Relaxed surfaces of LaPdSi3 (I4mm)

Miller indices refer to the conventional cell with roughly a = 4.4 Å, c = 9.6 Å. A slab's termination, or an adsorbate's site, needn't be the most stable one. Unless it was free, the lattice is the bulk crystal's, which may come from another functional.

A (100) slab (6 La, 6 Pd and 18 Si atoms), relaxed in r2SCAN:
30
Lattice="4.3505 0 0 0 9.7118 0 0 0 26.5163" pbc="T T F"
Si 2.175 7.206 7.809
Si 0 5.989 7.881
Si 2.175 2.371 8.042
Pd 0 3.499 7.968
La 0 9.58 7.984
Si 2.175 0.949 10.002
Si 0 2.283 9.952
La 2.175 4.885 10.042
Si 0 7.192 10.039
Pd 2.175 8.255 10.089
Pd 0 3.386 12.104
Si 2.175 2.306 12.169
Si 0 5.846 12.201
Si 2.175 7.149 12.235
La 0 9.674 12.193
Si 2.175 0.99 14.315
Si 0 2.293 14.281
La 2.175 4.818 14.324
Si 0 7.161 14.347
Pd 2.175 8.242 14.412
Pd 0 3.399 16.428
La 0 0.03 16.474
Si 2.175 2.336 16.477
Si 0 5.805 16.515
Si 2.175 7.139 16.564
La 2.175 4.724 18.532
Si 0 7.227 18.474
Pd 2.175 8.355 18.549
Si 2.175 1.133 18.635
Si 0 2.35 18.707

A (112) slab (6 La, 6 Pd and 18 Si atoms), relaxed in r2SCAN with the first 10 atoms held:
30
Lattice="5.7483 0 0 0 6.1526 0 0 0 29.9451" pbc="T T F"
Pd 5.339 0 13.017
Si 3.591 1.538 13.731
Si 3.591 4.614 13.731
La 0.804 3.076 13.786
Si 1.661 0 14.329
Pd 3.693 3.076 15.616
Si 1.944 1.538 16.329
Si 1.944 4.614 16.329
La 4.906 0 16.384
Si 0.015 3.076 16.928
Pd 2.763 0 8.229
Si 1.104 1.751 8.444
Si 1.104 4.401 8.444
La 4.012 3.076 8.693
Si 5.058 0 8.91
Pd 1.231 3.076 10.538
Si 5.268 1.481 11.089
Si 5.268 4.672 11.089
La 2.45 0 11.161
Si 3.323 3.076 11.753
Pd 2.025 0 18.218
La 3.277 3.076 18.905
Si 0.278 1.535 18.952
Si 0.278 4.617 18.952
Si 4.074 0 19.601
Pd 0.452 3.076 20.835
La 1.609 0 21.515
Si 4.403 1.576 21.564
Si 4.403 4.576 21.564
Si 2.592 3.076 21.987

A (110) slab (10 La, 10 Pd and 30 Si atoms), relaxed in r2SCAN:
50
Lattice="6.1526 0 0 0 9.7118 0 0 0 31.0214" pbc="T T F"
Si 1.212 7.276 8.086
Si 4.94 7.276 8.086
Pd 3.076 6.253 9.321
Si 0 8.883 9.287
Si 3.076 3.841 9.39
La 3.076 9.673 9.366
La 0 4.691 9.486
Pd 0 1.429 9.689
Si 1.695 2.585 10.849
Si 4.457 2.585 10.849
Si 1.496 7.407 10.792
Si 4.656 7.407 10.792
La 0 0.054 12.435
Si 0 3.856 12.434
Pd 0 6.326 12.364
Si 3.076 8.662 12.352
Pd 3.076 1.422 12.458
La 3.076 4.9 12.497
Si 1.518 7.418 13.948
Si 4.634 7.418 13.948
Si 1.515 2.556 13.964
Si 4.638 2.556 13.964
La 3.076 0.036 15.492
Pd 0 1.476 15.542
Si 3.076 3.854 15.53
La 0 4.892 15.53
Pd 3.076 6.332 15.479
Si 0 8.71 15.491
Si 1.558 2.562 17.073
Si 4.594 2.562 17.073
Si 1.561 7.412 17.058
Si 4.591 7.412 17.058
La 0 0.044 18.525
La 3.076 4.91 18.586
Pd 0 6.277 18.563
Si 3.076 8.712 18.587
Pd 3.076 1.47 18.657
Si 0 3.806 18.669
Si 1.58 2.551 20.23
Si 4.573 2.551 20.23
Si 1.381 7.441 20.172
Si 4.772 7.441 20.172
Pd 3.076 6.285 21.333
La 3.076 9.546 21.536
Si 0 8.697 21.631
Pd 0 1.397 21.7
Si 3.076 4.027 21.734
La 0 4.817 21.655
Si 1.864 2.42 22.936
Si 4.289 2.42 22.936

A (101) slab (8 La, 8 Pd and 24 Si atoms), relaxed in r2SCAN with the first 18 atoms held:
40
Lattice="5.7483 0 0 -2.4557 8.054 0 0 0 31.5214" pbc="T T F"
Si 1.135 1.886 12.741
Si 2.781 5.913 12.741
Pd 2.884 3.521 13.189
Pd -1.219 7.548 13.189
Si -0.794 2.675 14.191
Si 0.852 6.702 14.191
Si 5.237 0.209 14.726
Si 1.135 4.236 14.726
La 2.45 1.348 15.761
La 4.096 5.375 15.761
Si -0.511 2.559 16.711
Si 1.135 6.586 16.711
Pd 5.339 0.167 17.159
Pd 1.237 4.194 17.159
Si 3.308 3.348 18.161
Si -0.794 7.375 18.161
Si 3.591 0.882 18.696
Si -0.511 4.909 18.696
La 5.606 0.091 8.171
Si 2.706 1.308 8.854
Si -1.431 5.334 9.037
Pd 4.481 2.911 9.357
Pd 0.323 6.988 9.373
Si 0.854 2.119 10.18
Si 2.297 5.989 10.163
Si 2.694 3.635 10.707
Si -1.507 7.388 10.818
La 4.066 0.702 11.825
La -0.004 4.676 11.855
La 0.795 2.043 19.7
La 2.461 6.014 19.685
Si -0.526 7.263 20.673
Si 3.615 3.216 20.759
Pd 3.711 0.828 21.095
Pd -0.402 4.86 21.131
Si 0.054 0.027 22.096
Si 1.662 3.956 22.15
Si 1.927 1.534 22.639
Si 3.558 5.595 22.699
La 0.796 6.731 23.371
